Relaxed crystal structures

CuGaS2 (Pmc21), relaxed in r2SCAN:
{"group": "Pmc2_1", "cell": {"a": 3.697, "b": 6.508, "c": 6.178}, "sites": [["Cu", "2a", 0, 0.3303, 0], ["Ga", "2b", 0.5, 0.8387, -0.0082], ["S", "2a", 0, 0.3378, 0.3687], ["S", "2b", 0.5, 0.8325, 0.3638]]}

CuGaS2 (Cm), relaxed in r2SCAN:
{"group": "Cm", "cell": {"a": 6.473, "b": 11.279, "c": 6.481, "beta": 109.07}, "sites": [["Cu", "2a", 0, 0, 0], ["Cu", "4b", 0.0013, 0.1671, 0.5063], ["Ga", "2a", 0.5282, 0, 0.5273], ["Ga", "4b", 0.0066, 0.3308, 0.9971], ["S", "2a", 0.3805, 0, 0.1356], ["S", "2a", 0.8887, 0, 0.6294], ["S", "4b", 0.3765, 0.1657, 0.6261], ["S", "4b", 0.3814, 0.3318, 0.1321]]}
